Relaxed structures: Si0.15625Ge0.84375/Si0.625Ge0.375 on Si(001)

Each layer is strained to the substrate's lattice, and an alloy is one quasirandom cell.

A superlattice of the two layers (Ge56Si40), relaxed in r2SCAN:
96
Lattice="7.682 0 0 0 7.682 0 0 0 33.9118" pbc="T T T"
Si 0.003 0.02 0.704
Ge 3.835 0.01 0.7
Ge 3.843 3.831 0.69
Ge 7.678 3.822 0.694
Ge 1.891 0.015 2.133
Ge 5.788 0.036 2.138
Ge 1.918 3.828 2.145
Ge 5.762 3.805 2.163
Ge 1.933 1.919 3.612
Si 5.748 1.915 3.597
Ge 1.905 5.764 3.572
Ge 5.776 5.766 3.567
Si 3.868 1.917 4.984
Ge 7.65 1.921 5.037
Ge 3.842 5.765 4.997
Ge 7.68 5.761 5.054
Ge 3.846 0.03 6.419
Si 7.678 0.004 6.444
Ge 3.847 3.811 6.419
Si 7.677 3.837 6.444
Ge 1.899 0.007 7.854
Ge 5.784 0.003 7.861
Ge 1.894 3.833 7.859
Ge 5.789 3.838 7.866
Ge 1.909 1.917 9.322
Ge 5.773 1.918 9.321
Ge 1.913 5.764 9.317
Ge 5.769 5.764 9.316
Ge 3.842 1.921 10.758
Ge 7.681 1.895 10.791
Ge 3.846 5.76 10.762
Ge 7.676 5.788 10.797
Ge 3.848 0.002 12.214
Si 7.673 0.008 12.217
Ge 3.847 3.838 12.219
Ge 7.676 3.834 12.224
Ge 1.891 0.002 13.626
Ge 5.79 0.03 13.664
Ge 1.92 3.839 13.665
Ge 5.762 3.809 13.692
Ge 1.936 1.907 15.104
Si 5.75 1.913 15.12
Ge 1.908 5.775 15.095
Ge 5.776 5.766 15.103
Si 3.859 1.907 16.493
Ge 7.664 1.916 16.541
Ge 3.839 5.774 16.528
Ge 0.004 5.766 16.58
Ge 3.814 3.801 17.925
Si -0.001 0.013 17.971
Ge 3.845 0.04 17.96
Si 0.027 3.828 17.95
Si 1.895 0.015 19.342
Si 5.79 0.028 19.342
Si 1.897 3.824 19.348
Ge 5.787 3.809 19.335
Si 1.904 1.914 20.723
Si 5.779 1.896 20.744
Si 1.911 5.767 20.686
Ge 5.77 5.785 20.739
Si 0.004 1.912 22.118
Si 3.839 1.909 22.055
Si 0.042 5.767 22.11
Si 3.8 5.769 22.068
Ge 3.808 3.837 23.448
Ge 3.833 0.001 23.48
Si 0.029 3.846 23.457
Si 0.008 7.674 23.484
Si 1.894 0.021 24.865
Si 1.894 3.819 24.862
Ge 5.787 3.876 24.857
Si 5.787 7.651 24.86
Si 1.902 1.917 26.222
Ge 1.93 5.764 26.247
Ge 5.78 1.897 26.251
Si 5.754 5.787 26.276
Ge 3.802 1.916 27.634
Si 3.857 5.77 27.64
Ge 0.042 1.915 27.697
Ge 7.665 5.77 27.701
Si 0.012 0.003 29.114
Si 0.03 3.841 29.087
Ge 3.81 3.869 29.06
Ge 3.831 7.659 29.08
Si 5.78 0.026 30.454
Ge 5.786 3.815 30.464
Si 1.897 3.856 30.489
Si 1.903 7.669 30.491
Si 1.916 1.918 31.831
Si 5.764 1.891 31.858
Si 1.907 5.766 31.87
Ge 5.773 5.794 31.866
Si 0.005 1.892 33.207
Si 3.834 1.916 33.189
Si 3.821 5.766 33.225
Si 0.019 5.791 33.265
